Relaxed structures from a DFT study of interstitial H in Cu2O (Pn-3m)

They can include metastable forms, forms that only their symmetry keeps from distorting, and reference structures, such as a clean host or a free molecule. Many lattices were held, and may come from another functional. Learned potentials proposed many of the starting structures, and made any amorphous part.

A supercell with the defect (80 Cu, 1 H and 40 O atoms, charge +1), relaxed in r2SCAN:
121
Lattice="-8.494 4.247 8.494 8.494 -8.494 4.247 8.494 4.247 8.494" pbc="T T T"
Cu 2.109 -0.015 2.126
O 3.174 -1.078 3.191
Cu 6.422 -6.28 4.147
Cu 4.214 -4.27 4.246
Cu 2.119 -2.154 4.247
Cu -0.027 -0.026 4.237
Cu 4.267 -0.019 4.227
Cu -2.227 2.066 4.209
Cu 2.113 2.086 4.236
O 5.377 1.041 5.245
O 5.292 -3.164 5.268
O 1.044 1.026 5.301
Cu 6.357 -4.221 6.348
Cu -2.178 -0.005 6.307
Cu 4.285 2.081 6.293
Cu 8.452 -6.388 6.378
Cu 4.275 -2.079 6.359
Cu 8.505 -2.114 6.398
Cu 2.14 -0.001 6.372
Cu 6.404 0 6.364
Cu -4.282 2.095 6.35
Cu 0.018 2.115 6.378
O 7.359 -5.334 7.433
O -1.068 -1.019 7.373
O 3.23 3.143 7.358
O -5.314 3.173 7.439
O 3.23 -1.028 7.451
O 7.446 -1.046 7.463
O -0.994 3.214 7.462
O 7.347 3.179 7.459
Cu 0.012 0.017 8.444
Cu 2.159 2.07 8.411
Cu 8.44 -4.289 8.501
Cu 4.262 -4.209 8.546
Cu 10.588 -2.158 8.519
Cu 2.153 -2.112 8.486
Cu 6.381 -2.103 8.526
Cu 8.52 -0.006 8.538
Cu -2.111 2.145 8.47
Cu -4.238 4.233 8.494
Cu 8.453 4.228 8.502
Cu 4.255 0.036 8.555
Cu 6.288 2.149 8.579
Cu 0.113 4.116 8.632
O 1.076 -3.197 9.524
O -3.206 1.086 9.51
O 1.069 1.075 9.521
O 5.342 -3.169 9.607
O 9.523 -3.238 9.565
O 9.607 1.021 9.611
O 5.231 1.114 9.692
H 1.723 4.417 10.45
Cu 4.063 4.37 10.475
Cu 6.56 4.351 10.491
Cu 2.126 -4.254 10.613
Cu 10.604 -4.308 10.591
Cu 8.49 -2.158 10.633
Cu 0.038 -2.09 10.561
Cu 12.725 -2.139 10.616
Cu 2.11 0.01 10.613
Cu -2.099 0.056 10.556
Cu -4.263 2.123 10.602
Cu -0.032 2.076 10.607
Cu 8.504 2.087 10.633
Cu -2.081 4.243 10.623
Cu 6.417 -4.231 10.656
Cu 4.244 -2.124 10.651
Cu 10.603 -0.095 10.697
Cu 6.341 0.013 10.671
Cu 3.923 1.976 10.723
O 2.833 3.369 11.489
O -0.992 -0.975 11.603
O 7.41 3.178 11.639
O 3.147 -1.071 11.69
O 7.436 -1.081 11.681
O -1.01 3.195 11.697
O 11.633 -1.189 11.777
Cu 12.92 -4.133 12.352
Cu 4.202 0.025 12.727
Cu 8.493 -0.029 12.748
Cu 0.042 0.053 12.731
Cu -2.111 2.141 12.727
Cu 6.332 2.136 12.708
Cu 2.03 2.202 12.687
Cu 2.091 -2.137 12.751
Cu 6.395 -2.146 12.756
Cu -0.031 4.285 12.818
Cu 10.768 -2.346 12.944
Cu 3.902 4.163 12.879
O 13.844 -3.103 13.709
O 5.182 5.227 13.737
O 1.032 -3.204 13.809
O 5.329 -3.208 13.809
O 9.549 1.033 13.808
O 1.096 1.086 13.832
O 5.278 1.08 13.786
O 1.057 5.367 13.838
O 9.74 -3.463 14.082
Cu 12.916 -1.754 14.744
Cu 6.376 0.006 14.81
Cu 4.203 2.142 14.84
Cu 8.484 2.126 14.841
Cu 4.259 -2.145 14.866
Cu 2.131 -0.014 14.881
Cu 10.61 0.007 14.898
Cu 2.098 4.252 14.88
Cu -0.035 6.387 14.915
Cu 8.601 -2.249 14.978
O 7.476 -1.062 15.837
O 3.188 -1.092 15.931
O 3.141 3.164 15.948
O 11.708 -1.015 15.957
Cu 6.422 -2.122 16.922
Cu 8.509 0 16.937
Cu 6.376 2.164 16.938
Cu 4.261 0.006 16.951
Cu 4.219 4.238 16.983
Cu 2.135 6.352 17.016
Cu 10.634 -2.043 17.054
O 5.317 1.1 17.997
Cu 6.363 0.011 19.064
